Relaxed surfaces of Fe8Co2Ga (C2/m)

Miller indices refer to the conventional cell with roughly a = 14.6 Å, b = 2.9 Å, c = 6.4 Å, beta = 105.3°. A slab's termination, or an adsorbate's site, needn't be the most stable one. Unless it was free, the lattice is the bulk crystal's, which may come from another functional.

A (112) slab (12 Co, 48 Fe and 6 Ga atoms, net moment 152.1 μB), relaxed in r2SCAN:
66
Lattice="7.4513 0 0 0.5878 8.5838 0 0 0 24.3251" pbc="T T F"
Ga 6.344 3.959 6.826
Fe 7.445 0.08 7.123
Fe 5.502 1.591 7.133
Fe 0.878 2.401 7.14
Fe 3.532 3.144 7.149
Fe 1.672 4.808 7.109
Fe 4.319 5.537 7.114
Fe 7.173 6.363 7.084
Fe 5.209 7.876 7.145
Co 2.708 0.844 7.22
Co 2.501 7.121 7.206
Co 1.32 0.5 9.135
Fe 4.078 1.256 9.143
Fe 6.884 2.065 9.103
Co 2.165 2.827 9.13
Fe 4.933 3.576 9.099
Fe 0.299 4.382 9.098
Fe 1.074 6.752 9.106
Fe 3.782 7.501 9.125
Fe 6.618 8.319 9.088
Fe 2.997 5.134 9.155
Ga 5.778 5.931 9.154
Fe 7.388 0.159 11.135
Fe 2.621 0.913 11.135
Fe 5.479 1.736 11.12
Co 0.772 2.485 11.135
Fe 6.323 4.056 11.119
Fe 3.513 3.232 11.164
Co 1.604 4.801 11.158
Fe 4.349 5.558 11.193
Fe 7.214 6.374 11.186
Fe 2.433 7.122 11.185
Ga 5.218 7.939 11.153
Fe 6.84 2.146 13.14
Fe 2.059 2.895 13.139
Fe 4.924 3.71 13.132
Fe 1.298 0.525 13.19
Ga 4.055 1.329 13.172
Co 7.669 4.468 13.167
Fe 2.95 5.212 13.206
Fe 5.76 6.037 13.161
Co 1.05 6.784 13.19
Fe 3.794 7.532 13.205
Fe 6.652 8.355 13.19
Co 7.365 0.185 15.19
Fe 2.655 0.95 15.237
Fe 5.491 1.768 15.2
Fe 0.748 2.516 15.22
Ga 3.495 3.338 15.171
Fe 6.276 4.135 15.17
Fe 1.522 4.886 15.227
Fe 4.34 5.693 15.226
Co 7.108 6.441 15.196
Fe 2.389 7.203 15.222
Fe 5.195 8.013 15.182
Co 6.772 2.147 17.119
Co 6.565 8.424 17.105
Fe 1.24 0.604 17.203
Fe 4.064 1.392 17.18
Fe 2.1 2.906 17.241
Fe 4.954 3.732 17.211
Fe 7.601 4.46 17.216
Fe 5.741 6.124 17.176
Fe 0.943 6.868 17.185
Fe 3.771 7.678 17.192
Ga 2.929 5.309 17.499

A (51-1) slab (12 Co, 48 Fe and 6 Ga atoms, net moment 152.6 μB), relaxed in r2SCAN:
66
Lattice="6.9986 0 0 2.1977 9.0866 0 0 0 24.4298" pbc="T T F"
Ga 5.778 4.071 6.834
Fe 3.498 2.408 7.149
Fe 3.373 4.903 7.137
Fe 8.056 5.775 7.122
Fe 5.716 6.646 7.076
Fe 1.228 0.8 7.19
Fe 5.853 1.545 7.189
Fe 1.17 3.253 7.168
Fe 3.326 7.391 7.159
Co 8.02 8.226 7.233
Co 5.727 9.055 7.253
Fe 6.957 4.907 9.13
Fe 2.203 6.557 9.13
Fe 6.852 7.391 9.148
Fe 4.539 8.27 9.114
Co 4.662 0.805 9.171
Co 2.341 1.639 9.17
Fe 7.017 2.448 9.18
Fe 4.659 3.225 9.169
Fe 2.314 4.091 9.176
Ga 4.596 5.731 9.182
Fe 9.173 9.046 9.167
Fe 1.152 0.869 11.16
Fe 5.778 1.63 11.193
Co 3.461 2.462 11.196
Co 1.135 3.294 11.198
Fe 5.811 4.125 11.196
Fe 8.102 5.755 11.212
Fe 5.782 6.604 11.226
Ga 3.389 7.415 11.187
Fe 8.001 8.235 11.185
Fe 5.67 9.078 11.18
Fe 3.43 4.879 11.26
Ga 0.002 0.004 13.243
Fe 4.607 0.816 13.204
Fe 2.287 1.665 13.218
Fe 6.96 2.541 13.17
Fe 4.579 3.295 13.233
Co 2.255 4.126 13.232
Co 6.928 4.958 13.234
Fe 4.611 5.79 13.237
Fe 6.916 7.428 13.25
Fe 4.586 8.272 13.244
Fe 2.239 6.55 13.27
Ga 5.794 1.689 15.247
Fe 3.372 4.972 15.249
Fe 3.537 0.029 15.282
Fe 1.188 0.863 15.299
Fe 3.432 2.513 15.3
Fe 1.076 3.329 15.253
Fe 5.731 4.195 15.261
Co 8.048 5.781 15.26
Co 5.727 6.615 15.259
Fe 3.414 7.46 15.263
Fe 8.048 8.236 15.316
Fe 4.537 5.875 17.241
Fe 2.162 6.62 17.24
Co 6.86 7.451 17.177
Co 4.567 8.28 17.197
Fe 0.065 0.029 17.271
Fe 2.333 1.645 17.308
Fe 7.016 2.516 17.293
Fe 2.22 4.167 17.262
Fe 6.891 5.012 17.28
Fe 4.673 0.774 17.354
Ga 4.611 3.349 17.596

A (40-3) slab (12 Co, 48 Fe and 6 Ga atoms, net moment 152.2 μB), relaxed in r2SCAN:
66
Lattice="2.8894 0 0 1.4447 22.1519 0 0 0 24.3584" pbc="T T F"
Fe 1.445 14.152 6.98
Ga 2.889 0.027 7.089
Fe 1.445 2.157 7.108
Fe 1.445 6.017 7.115
Fe 2.889 8.062 7.139
Fe 2.889 20.05 7.061
Co 2.889 4.045 7.214
Fe 1.445 10.082 7.231
Fe 2.889 12.137 7.164
Fe 2.889 16.19 7.185
Co 1.445 18.161 7.272
Fe 1.445 4.072 9.133
Fe 2.889 6.1 9.093
Fe 1.445 12.061 9.124
Ga 2.889 14.14 9.112
Fe 1.445 20.19 9.097
Fe 1.445 0.035 9.213
Fe 2.889 2.029 9.166
Fe 1.445 8.098 9.154
Co 2.889 10.091 9.17
Fe 1.445 16.216 9.18
Co 2.889 18.181 9.172
Fe 2.889 4.008 11.147
Fe 2.889 12.128 11.143
Fe 2.889 20.206 11.119
Fe 2.889 0.06 11.205
Co 1.445 2.06 11.179
Ga 1.445 6.092 11.169
Fe 2.889 8.176 11.185
Co 1.445 10.129 11.165
Fe 1.445 14.137 11.199
Fe 2.889 16.151 11.205
Fe 1.445 18.2 11.162
Fe 1.445 0.134 13.212
Co 2.889 2.083 13.179
Fe 1.445 4.082 13.154
Fe 2.889 6.089 13.239
Fe 1.445 8.095 13.196
Fe 2.889 10.144 13.154
Fe 1.445 12.158 13.159
Fe 2.889 14.167 13.215
Co 1.445 16.165 13.193
Fe 2.889 18.118 13.173
Ga 1.445 20.202 13.19
Fe 2.889 4.108 15.146
Fe 2.889 0.071 15.226
Fe 1.445 2.113 15.193
Co 2.889 8.113 15.187
Fe 1.445 10.079 15.178
Ga 2.889 12.155 15.246
Fe 1.445 14.234 15.234
Co 2.889 16.204 15.189
Fe 1.445 18.196 15.204
Fe 1.445 6.105 15.262
Fe 2.889 20.195 15.265
Co 1.445 0.098 17.145
Co 1.445 8.134 17.087
Fe 1.445 16.213 17.128
Fe 2.889 10.105 17.173
Fe 2.889 14.158 17.194
Fe 2.889 18.233 17.219
Fe 1.445 20.278 17.243
Fe 2.889 1.986 17.251
Ga 1.445 4.116 17.269
Fe 2.889 6.244 17.297
Fe 1.445 12.143 17.378

A (601) slab (12 Co, 48 Fe and 6 Ga atoms, net moment 151.9 μB), relaxed in r2SCAN:
66
Lattice="2.8894 0 0 1.4447 22.2597 0 0 0 24.3452" pbc="T T F"
Fe 2.889 2.004 7.017
Fe 1.445 16.014 7.115
Ga 2.889 18.116 7.129
Fe 1.445 20.232 7.149
Fe 1.445 4.069 7.176
Co 2.889 6.019 7.226
Co 1.445 7.998 7.214
Fe 2.889 9.978 7.15
Fe 1.445 12.012 7.202
Fe 2.889 14.048 7.168
Fe 2.889 22.229 7.193
Fe 2.889 3.986 9.15
Fe 2.889 8.038 9.095
Co 2.889 12.059 9.146
Co 1.445 14.053 9.133
Fe 2.889 16.064 9.108
Fe 2.889 20.092 9.139
Fe 1.445 22.11 9.137
Ga 1.445 1.921 9.161
Fe 1.445 6.006 9.16
Fe 1.445 10.072 9.166
Fe 1.445 18.085 9.251
Fe 2.889 14.086 11.084
Fe 2.889 1.874 11.242
Fe 1.445 3.889 11.167
Fe 2.889 5.905 11.18
Ga 1.445 7.979 11.186
Fe 2.889 10.056 11.178
Fe 1.445 12.069 11.162
Fe 1.445 16.109 11.166
Co 2.889 18.111 11.175
Co 1.445 20.112 11.157
Fe 2.889 22.103 11.153
Fe 2.889 20.134 13.103
Co 1.445 1.896 13.188
Co 2.889 3.897 13.171
Fe 1.445 5.898 13.18
Fe 1.445 9.939 13.183
Fe 2.889 11.951 13.167
Ga 1.445 14.028 13.159
Fe 2.889 16.103 13.165
Fe 1.445 18.118 13.178
Fe 1.445 22.164 13.192
Fe 2.889 7.921 13.261
Fe 1.445 3.923 15.094
Fe 2.889 1.915 15.206
Fe 2.889 5.943 15.238
Co 1.445 7.954 15.212
Co 2.889 9.949 15.199
Fe 1.445 11.935 15.179
Fe 1.445 16.002 15.185
Fe 2.889 18.021 15.196
Ga 1.445 20.087 15.184
Fe 2.889 22.158 15.209
Fe 2.889 13.97 15.25
Fe 1.445 9.996 17.144
Co 1.445 14.01 17.131
Co 2.889 15.988 17.119
Fe 1.445 1.776 17.196
Ga 2.889 3.891 17.216
Fe 1.445 5.994 17.23
Fe 2.889 7.96 17.177
Fe 2.889 12.029 17.195
Fe 1.445 17.939 17.169
Fe 1.445 22.039 17.152
Fe 2.889 20.004 17.328

A (10-1) slab (8 Co, 32 Fe and 4 Ga atoms, net moment 102.1 μB), relaxed in r2SCAN:
44
Lattice="2.8894 0 0 0 14.264 0 0 0 26.3342" pbc="T T F"
Fe 0 3.364 7.211
Fe 1.445 1.37 7.374
Fe 0 13.609 7.615
Co 1.445 11.691 7.992
Fe 0 9.811 8.139
Ga 1.445 7.71 8.392
Fe 0 5.62 8.63
Co 1.445 3.704 9.061
Fe 0 1.703 9.362
Fe 1.445 13.983 9.576
Fe 0 11.983 9.887
Fe 1.445 9.962 10.194
Fe 0 7.982 10.498
Fe 1.445 5.983 10.649
Co 0 4.007 11.019
Fe 1.445 2.084 11.34
Ga 0 0.015 11.633
Fe 1.445 12.207 11.886
Co 0 10.277 12.18
Fe 1.445 8.297 12.47
Fe 0 6.294 12.649
Fe 1.445 4.313 12.982
Fe 0 2.287 13.353
Fe 1.445 0.306 13.685
Fe 0 12.567 13.864
Co 1.445 10.587 14.154
Fe 0 8.657 14.448
Ga 1.445 6.585 14.701
Fe 0 4.516 14.994
Co 1.445 2.593 15.315
Fe 0 0.617 15.685
Fe 1.445 12.882 15.836
Fe 0 10.902 16.14
Fe 1.445 8.881 16.447
Fe 0 6.881 16.758
Fe 1.445 4.897 16.972
Co 0 2.896 17.273
Fe 1.445 0.98 17.704
Ga 0 13.154 17.943
Fe 1.445 11.053 18.195
Co 0 9.173 18.342
Fe 1.445 7.255 18.719
Fe 0 5.23 18.96
Fe 1.445 3.236 19.123

A (20-1) slab (8 Co, 32 Fe and 4 Ga atoms, net moment 101.9 μB), relaxed in r2SCAN:
44
Lattice="2.8894 0 0 0 16.5664 0 0 0 24.9629" pbc="T T F"
Ga 0 0.118 7.146
Fe 1.445 2.133 7.596
Fe 0 10.315 7.723
Co 0 3.933 8.154
Co 1.445 12.158 8.195
Fe 1.445 5.863 8.478
Fe 0 14.114 8.506
Fe 0 7.856 8.968
Fe 1.445 16.046 9.07
Fe 0 1.476 9.565
Fe 1.445 9.763 9.608
Fe 1.445 3.47 10.018
Fe 0 11.751 10.072
Fe 0 5.457 10.43
Fe 1.445 13.704 10.504
Fe 1.445 7.376 10.965
Fe 0 15.633 11.03
Co 1.445 1.002 11.505
Co 0 9.297 11.528
Fe 0 2.9 11.961
Fe 1.445 11.186 12.016
Ga 1.445 4.915 12.433
Ga 0 13.197 12.53
Fe 0 6.926 12.947
Fe 1.445 15.212 13.002
Co 1.445 8.816 13.435
Co 0 0.543 13.458
Fe 1.445 2.479 13.933
Fe 0 10.736 13.998
Fe 0 4.408 14.459
Fe 1.445 12.655 14.532
Fe 1.445 6.361 14.891
Fe 0 14.642 14.945
Fe 1.445 0.07 15.398
Fe 0 8.349 15.355
Fe 0 2.066 15.893
Fe 1.445 10.256 15.995
Fe 1.445 3.998 16.457
Fe 0 12.249 16.485
Co 0 5.954 16.767
Co 1.445 14.179 16.809
Fe 1.445 7.797 17.24
Fe 0 15.979 17.367
Ga 1.445 1.427 17.817

A (001) slab (8 Co, 32 Fe and 4 Ga atoms, net moment 103.3 μB), relaxed in r2SCAN:
44
Lattice="2.8894 0 0 0 14.6199 0 0 0 26.4038" pbc="T T F"
Ga 0 0.009 7.14
Fe 0 2.877 7.781
Fe 1.445 10.184 7.772
Fe 1.445 12.822 8.154
Fe 0 5.647 8.266
Fe 0 8.42 8.731
Fe 1.445 1.222 8.766
Co 1.445 4.003 9.309
Co 0 11.265 9.317
Fe 1.445 6.754 9.847
Fe 0 14.047 9.812
Fe 1.445 9.599 10.446
Fe 0 2.312 10.462
Co 0 5.109 10.991
Co 1.445 12.409 10.961
Fe 1.445 0.576 11.459
Fe 0 7.902 11.498
Fe 1.445 3.503 12.069
Fe 0 10.8 12.066
Fe 1.445 6.235 12.609
Fe 0 13.538 12.605
Ga 0 1.733 13.181
Ga 1.445 9.059 13.223
Fe 0 4.558 13.795
Fe 1.445 11.875 13.799
Fe 0 7.289 14.335
Fe 1.445 14.612 14.338
Fe 1.445 2.891 14.906
Fe 0 10.217 14.945
Co 1.445 5.683 15.413
Co 0 13.003 15.443
Fe 1.445 8.48 15.942
Fe 0 1.194 15.958
Fe 0 4.038 16.557
Fe 1.445 11.365 16.592
Co 0 6.789 17.094
Co 1.445 14.148 17.087
Fe 0 9.571 17.638
Fe 1.445 2.373 17.673
Fe 1.445 5.146 18.138
Fe 0 12.59 18.25
Fe 0 0.609 18.632
Fe 1.445 7.915 18.622
Ga 1.445 10.783 19.264

A (100) slab (8 Co, 32 Fe and 4 Ga atoms, net moment 101.9 μB), relaxed in r2SCAN:
44
Lattice="2.8894 0 0 0 12.7487 0 0 0 28.2039" pbc="T T F"
Ga 0 12.717 7.154
Fe 1.445 10.729 7.711
Fe 1.445 4.491 7.84
Fe 0 2.541 8.382
Fe 0 8.869 8.377
Fe 1.445 6.939 9.003
Fe 1.445 0.645 9.07
Fe 0 11.397 9.614
Fe 0 5.022 9.671
Co 1.445 9.491 10.238
Co 1.445 3.132 10.295
Co 0 1.242 10.919
Co 0 7.596 10.879
Fe 1.445 12.093 11.53
Fe 1.445 5.732 11.573
Fe 0 3.779 12.133
Fe 0 10.139 12.092
Fe 1.445 1.879 12.82
Fe 1.445 8.252 12.787
Fe 0 12.719 13.446
Fe 0 6.354 13.474
Ga 1.445 4.383 14.124
Ga 1.445 10.746 14.08
Fe 0 8.776 14.73
Fe 0 2.41 14.757
Fe 1.445 0.501 15.384
Fe 1.445 6.877 15.417
Fe 0 4.99 16.112
Fe 0 11.351 16.071
Fe 1.445 9.398 16.631
Fe 1.445 3.036 16.673
Co 0 1.139 17.285
Co 0 7.533 17.325
Co 1.445 11.998 17.909
Co 1.445 5.638 17.966
Fe 0 10.108 18.532
Fe 0 3.733 18.59
Fe 1.445 1.736 19.134
Fe 1.445 8.19 19.2
Fe 0 6.261 19.826
Fe 0 12.588 19.822
Fe 1.445 10.639 20.363
Fe 1.445 4.401 20.493
Ga 0 2.413 21.05

A (401) slab (8 Co, 32 Fe and 4 Ga atoms, net moment 102.3 μB), relaxed in r2SCAN with the first 17 atoms held:
44
Lattice="2.8894 0 0 1.4447 16.3364 0 0 0 24.782" pbc="T T F"
Co 2.889 2.378 10.283
Fe 1.445 4.358 10.521
Fe 2.889 6.361 10.854
Fe 1.445 8.373 11.038
Fe 2.889 10.375 11.274
Ga 1.445 12.432 11.539
Fe 2.889 14.489 11.805
Fe 2.889 0.154 12.04
Fe 1.445 2.166 12.224
Fe 2.889 4.169 12.558
Co 1.445 6.149 12.795
Co 2.889 8.132 13.027
Fe 1.445 10.111 13.265
Fe 2.889 12.114 13.598
Fe 1.445 14.126 13.782
Fe 2.889 16.128 14.018
Ga 2.889 1.849 14.283
Fe 1.445 9.099 7.138
Co 2.889 10.98 7.408
Co 1.445 12.96 7.6
Fe 2.889 14.924 7.807
Fe 2.889 0.594 8.11
Fe 1.445 2.612 8.33
Fe 2.889 4.567 8.527
Ga 1.445 6.653 8.716
Fe 2.889 8.708 9.029
Fe 1.445 10.721 9.312
Fe 2.889 12.749 9.476
Fe 1.445 14.757 9.814
Co 1.445 0.395 10.045
Fe 1.445 3.91 14.558
Fe 2.889 5.914 14.801
Fe 1.445 7.919 14.94
Fe 2.889 9.907 15.316
Co 1.445 11.902 15.519
Co 2.889 13.895 15.762
Fe 1.445 15.852 16.017
Fe 1.445 1.541 16.391
Fe 2.889 3.567 16.48
Fe 1.445 5.535 16.767
Ga 2.889 7.628 17.041
Fe 1.445 9.706 17.298
Fe 2.889 11.672 17.485
Fe 1.445 13.678 17.635

A (201) slab (6 Co, 24 Fe and 3 Ga atoms, net moment 76.8 μB), relaxed in r2SCAN:
33
Lattice="2.8894 0 0 1.4447 10.9327 0 0 0 26.7136" pbc="T T F"
Fe 1.445 4.064 7.183
Fe 2.889 5.943 7.821
Fe 1.445 1.57 8.276
Fe 1.445 7.814 8.471
Co 2.889 3.356 8.934
Ga 2.889 9.789 9.155
Co 1.445 5.239 9.664
Fe 2.889 0.741 10.009
Fe 2.889 7.121 10.334
Fe 1.445 2.622 10.809
Fe 1.445 8.968 11.16
Fe 2.889 4.537 11.457
Fe 2.889 10.837 11.86
Fe 1.445 6.413 12.255
Fe 2.889 1.775 12.61
Co 2.889 8.253 12.986
Ga 1.445 3.71 13.357
Co 1.445 10.099 13.727
Fe 2.889 5.645 14.104
Fe 1.445 1.006 14.459
Fe 1.445 7.515 14.854
Fe 2.889 2.882 15.257
Fe 2.889 9.384 15.553
Fe 1.445 4.798 15.904
Fe 2.889 0.298 16.38
Fe 2.889 6.678 16.704
Co 1.445 2.181 17.049
Ga 1.445 8.563 17.559
Co 2.889 4.063 17.779
Fe 2.889 10.538 18.243
Fe 1.445 5.849 18.437
Fe 2.889 1.477 18.893
Fe 1.445 3.356 19.531

A (010) slab (16 Co, 64 Fe and 8 Ga atoms, net moment 207.4 μB), relaxed in r2SCAN:
88
Lattice="6.3743 0 0 2.3807 14.0639 0 0 0 24.2529" pbc="T T F"
Ga 0 0 6.985
Fe 6.491 6.287 7.05
Fe 2.264 7.776 7.05
Fe 2.451 1.29 7.145
Fe 5.016 2.504 7.132
Fe 3.703 4.884 7.084
Fe 5.052 9.18 7.084
Fe 3.739 11.56 7.132
Fe 6.304 12.774 7.145
Co 1.263 3.967 7.212
Co 7.493 10.096 7.212
Ga 4.378 7.032 8.345
Fe 4.413 0.638 8.476
Fe 0.597 2.021 8.483
Co 3.136 3.153 8.519
Fe 5.698 4.493 8.508
Fe 1.92 5.77 8.525
Fe 6.835 8.294 8.525
Fe 3.057 9.571 8.508
Co 5.619 10.91 8.519
Fe 8.158 12.043 8.483
Fe 4.342 13.426 8.476
Ga 0 0 9.917
Fe 2.497 1.286 9.971
Fe 5.03 2.559 9.966
Co 1.241 3.851 9.986
Fe 3.788 5.064 9.968
Fe 6.318 6.381 9.965
Fe 2.437 7.683 9.965
Fe 4.967 9 9.968
Co 7.514 10.213 9.986
Fe 3.725 11.505 9.966
Fe 6.259 12.778 9.971
Fe 4.409 0.646 11.385
Fe 0.603 2.001 11.394
Co 3.134 3.19 11.392
Fe 5.719 4.478 11.412
Fe 1.879 5.742 11.405
Ga 4.378 7.032 11.431
Fe 6.877 8.322 11.405
Fe 3.036 9.585 11.412
Co 5.621 10.874 11.392
Fe 8.153 12.063 11.394
Fe 4.346 13.418 11.385
Ga 0 0 12.822
Fe 2.499 1.29 12.848
Fe 5.033 2.554 12.841
Fe 3.722 11.51 12.841
Fe 6.256 12.774 12.848
Co 1.244 3.842 12.861
Fe 3.775 5.031 12.859
Fe 6.343 6.386 12.868
Fe 2.412 7.678 12.868
Fe 4.98 9.033 12.859
Co 7.511 10.222 12.861
Fe 4.434 0.651 14.288
Fe 0.59 1.968 14.284
Co 3.137 3.181 14.267
Fe 5.722 4.473 14.287
Fe 1.881 5.746 14.282
Ga 4.378 7.032 14.336
Fe 6.874 8.318 14.282
Fe 3.033 9.591 14.287
Co 5.618 10.883 14.267
Fe 8.165 12.096 14.284
Fe 4.321 13.413 14.288
Fe 2.457 1.262 15.728
Fe 5.054 2.539 15.745
Co 1.241 3.878 15.734
Co 7.514 10.185 15.734
Fe 3.701 11.525 15.745
Fe 6.298 12.802 15.728
Fe 3.781 5.011 15.77
Fe 6.339 6.394 15.777
Fe 2.416 7.67 15.777
Fe 4.974 9.053 15.77
Ga 0 0 15.908
Co 3.115 3.065 17.041
Co 5.64 10.999 17.041
Fe 5.735 4.528 17.121
Fe 1.927 5.742 17.107
Fe 6.829 8.322 17.107
Fe 3.02 9.536 17.121
Fe 4.261 0.744 17.203
Fe 0.674 2.148 17.169
Fe 8.081 11.916 17.169
Fe 4.494 13.319 17.203
Ga 4.378 7.032 17.268

A (101) slab (8 Co, 32 Fe and 4 Ga atoms, net moment 103.9 μB), relaxed in r2SCAN:
44
Lattice="2.8894 0 0 0 17.4725 0 0 0 24.5605" pbc="T T F"
Fe 0 12.18 7.115
Fe 0 9.462 7.574
Co 1.445 16.665 7.857
Fe 0 6.72 8.069
Fe 1.445 13.916 8.146
Ga 0 3.748 8.451
Fe 1.445 11.082 8.678
Fe 0 0.882 8.861
Co 1.445 8.306 9.113
Fe 0 15.635 9.33
Fe 1.445 5.473 9.552
Fe 0 12.775 9.791
Fe 1.445 2.504 10.07
Co 0 9.941 10.315
Fe 1.445 17.268 10.59
Fe 0 7.116 10.767
Ga 1.445 14.427 11.059
Fe 0 4.216 11.186
Fe 1.445 11.573 11.43
Co 0 1.432 11.721
Fe 1.445 8.81 11.861
Fe 0 16.121 12.241
Fe 1.445 5.854 12.319
Fe 0 13.165 12.7
Co 1.445 3.07 12.84
Fe 0 10.401 13.131
Fe 1.445 0.286 13.374
Ga 0 7.548 13.501
Fe 1.445 14.859 13.793
Fe 0 4.707 13.97
Co 1.445 12.033 14.245
Fe 0 1.998 14.49
Fe 1.445 9.2 14.769
Fe 0 16.502 15.008
Fe 1.445 6.34 15.231
Co 0 13.669 15.448
Fe 1.445 3.621 15.699
Fe 0 10.893 15.883
Ga 1.445 0.754 16.109
Fe 0 8.059 16.414
Fe 1.445 15.254 16.491
Co 0 5.31 16.703
Fe 1.445 12.513 16.986
Fe 1.445 9.795 17.446

A (40-1) slab (6 Co, 24 Fe and 3 Ga atoms, net moment 76.9 μB), relaxed in r2SCAN:
33
Lattice="2.8894 0 0 1.4447 12.8472 0 0 0 25.4137" pbc="T T F"
Fe 1.445 6.9 7.226
Fe 1.445 4.179 7.445
Co 2.889 8.366 8.407
Fe 2.889 5.607 8.712
Fe 2.889 2.837 8.937
Ga 2.889 0.047 9.216
Fe 1.445 10.051 9.43
Fe 1.445 7.228 9.955
Co 1.445 4.347 10.25
Fe 1.445 1.6 10.518
Fe 2.889 11.578 10.75
Fe 2.889 8.85 11.107
Fe 2.889 5.873 11.452
Co 2.889 3.104 11.786
Fe 2.889 0.289 12.079
Fe 1.445 10.378 12.361
Ga 1.445 7.513 12.707
Fe 1.445 4.648 13.052
Fe 1.445 1.889 13.334
Co 2.889 11.921 13.628
Fe 2.889 9.152 13.962
Fe 2.889 6.175 14.306
Fe 2.889 3.447 14.664
Fe 2.889 0.578 14.895
Co 1.445 10.678 15.164
Fe 1.445 7.797 15.459
Fe 1.445 4.974 15.984
Ga 1.445 2.131 16.198
Fe 2.889 12.188 16.477
Fe 2.889 9.418 16.701
Co 2.889 6.659 17.007
Fe 1.445 10.846 17.968
Fe 1.445 8.125 18.188

A (111) slab (10 Co, 40 Fe and 5 Ga atoms, net moment 128.2 μB), relaxed in r2SCAN with the first 19 atoms held:
55
Lattice="6.9986 0 0 -1.2222 7.3504 0 0 0 26.4819" pbc="T T F"
Fe 2.189 0.309 11.161
Fe 1.055 2.832 11.391
Fe -0.194 5.523 11.619
Co 6.87 0.763 11.859
Fe 5.731 3.346 12.105
Fe 4.47 5.991 12.313
Co 4.553 1.223 12.559
Fe 3.396 3.814 12.799
Fe 2.148 6.505 13.027
Fe 2.236 1.678 13.257
Ga 1.005 4.285 13.468
Fe -0.226 6.893 13.678
Fe -0.138 2.066 13.909
Fe 5.612 4.757 14.136
Co 4.455 7.347 14.377
Fe 4.538 2.58 14.623
Fe 3.277 5.224 14.83
Co 3.36 0.457 15.077
Fe 2.203 3.048 15.317
Fe 1.008 4.895 7.179
Fe 1.117 0.231 7.418
Co -0.058 2.776 7.682
Fe 5.76 5.404 7.766
Fe 5.801 0.656 8.011
Ga 3.332 5.796 8.15
Fe 4.649 3.178 8.222
Fe 3.38 1.067 8.639
Fe 2.231 3.54 8.82
Fe 1.018 6.278 9.088
Co 1.065 1.513 9.38
Fe -0.088 4.113 9.601
Fe 5.681 6.739 9.818
Co 5.731 1.975 10.049
Fe 4.559 4.591 10.226
Fe 3.334 7.238 10.458
Fe 3.42 2.442 10.723
Ga 2.199 5.045 10.931
Fe 0.951 5.753 15.538
Fe 1.024 0.934 15.789
Ga -0.18 3.517 15.999
Fe 5.589 6.123 16.207
Fe 5.668 1.321 16.481
Fe 4.449 3.975 16.67
Co 3.273 6.59 16.876
Fe 3.307 1.822 17.127
Fe 2.088 4.451 17.299
Co 0.914 7.056 17.574
Fe 0.995 2.307 17.921
Fe -0.199 4.964 18.133
Fe 6.847 0.11 18.278
Ga 5.57 2.748 18.75
Fe 4.378 5.32 18.66
Fe 4.39 0.494 18.876
Fe 3.083 3.24 19.081
Co 2.057 5.722 19.204

A (310) slab (10 Co, 40 Fe and 5 Ga atoms, net moment 128.1 μB), relaxed in r2SCAN:
55
Lattice="6.3743 0 0 -1.9968 8.2603 0 0 0 26.2161" pbc="T T F"
Fe 5.023 2.334 7.266
Fe 2.46 8.205 7.369
Fe 1.93 5.667 7.596
Co 1.243 3.286 7.897
Ga 4.461 6.736 7.913
Fe 0.561 0.963 8.032
Fe 3.795 4.284 8.385
Co 3.101 1.948 8.64
Fe 0.488 7.816 8.832
Fe -0.057 5.39 8.952
Fe -0.665 3.052 9.373
Fe 5.011 0.67 9.563
Fe 2.433 6.536 9.719
Fe 1.867 4.131 9.984
Co 1.229 1.725 10.219
Fe -1.403 7.665 10.416
Ga 4.41 5.235 10.636
Fe 3.752 2.772 10.846
Co 3.118 0.43 11.09
Fe 0.5 6.326 11.302
Fe -0.015 3.93 11.565
Fe 5.719 1.537 11.789
Fe 3.033 7.407 11.985
Fe 2.414 5.027 12.212
Fe 1.873 2.608 12.434
Co 1.238 0.232 12.668
Fe -1.38 6.176 12.917
Ga 4.378 3.712 13.108
Fe 3.761 1.248 13.299
Co 1.142 7.192 13.548
Fe 0.508 4.817 13.783
Fe -0.033 2.397 14.004
Fe 5.722 0.018 14.231
Fe 3.036 5.887 14.427
Fe 2.396 3.495 14.651
Fe 1.88 1.099 14.914
Co -0.737 6.994 15.126
Fe 5.004 4.652 15.37
Ga 4.346 2.189 15.58
Fe 1.787 8.019 15.801
Co 1.152 5.699 15.997
Fe 0.514 3.293 16.232
Fe -0.053 0.889 16.497
Fe 3.744 6.755 16.653
Fe 3.046 4.373 16.843
Fe 2.438 2.034 17.265
Fe -0.104 7.869 17.384
Co -0.721 5.476 17.577
Fe 4.96 3.14 17.832
Fe 1.82 6.461 18.184
Ga 4.294 0.688 18.303
Co 1.138 4.138 18.32
Fe 0.451 1.757 18.62
Fe 4.298 7.48 18.847
Fe 3.732 5.09 18.95

A (11-1) slab (8 Co, 32 Fe and 4 Ga atoms, net moment 103.3 μB), relaxed in r2SCAN:
44
Lattice="6.9986 0 0 -2.4151 7.0491 0 0 0 24.4252" pbc="T T F"
Fe 1.4 2.033 7.228
Fe 2.326 5.519 7.413
Fe 5.833 2.472 7.649
Fe 0.082 6.416 7.855
Ga 4.596 7.004 7.985
Co 3.491 3.128 8.164
Fe 4.59 0.623 8.645
Co 1.115 3.895 8.577
Fe -1.209 4.56 8.952
Fe 2.296 1.368 9.282
Fe 3.434 5.153 9.446
Fe -0.056 2.055 9.677
Fe 1.099 5.892 9.982
Fe 4.597 2.685 10.174
Fe -1.261 6.549 10.394
Co 2.261 3.381 10.694
Ga 5.787 0.185 10.87
Co -0.068 4.047 11.136
Fe 3.419 0.862 11.394
Fe 4.609 4.72 11.61
Fe 1.102 1.547 11.845
Fe 2.24 5.323 12.108
Fe 5.763 2.276 12.317
Fe -0.097 6.052 12.58
Fe 3.394 2.879 12.815
Fe 4.584 6.738 13.031
Co 1.073 3.553 13.289
Ga 4.632 0.365 13.555
Co -1.256 4.219 13.731
Fe 2.265 1.05 14.031
Fe 3.407 4.914 14.251
Fe -0.094 1.707 14.443
Fe 1.061 5.544 14.749
Fe 4.57 2.446 14.979
Fe -1.291 6.231 15.143
Fe 2.214 3.04 15.473
Co -0.111 3.704 15.848
Fe 3.413 6.976 15.78
Co 4.512 4.472 16.261
Ga 3.408 0.596 16.44
Fe 0.923 1.183 16.57
Fe 2.17 5.128 16.776
Fe 5.678 2.08 17.013
Fe -0.396 5.566 17.198
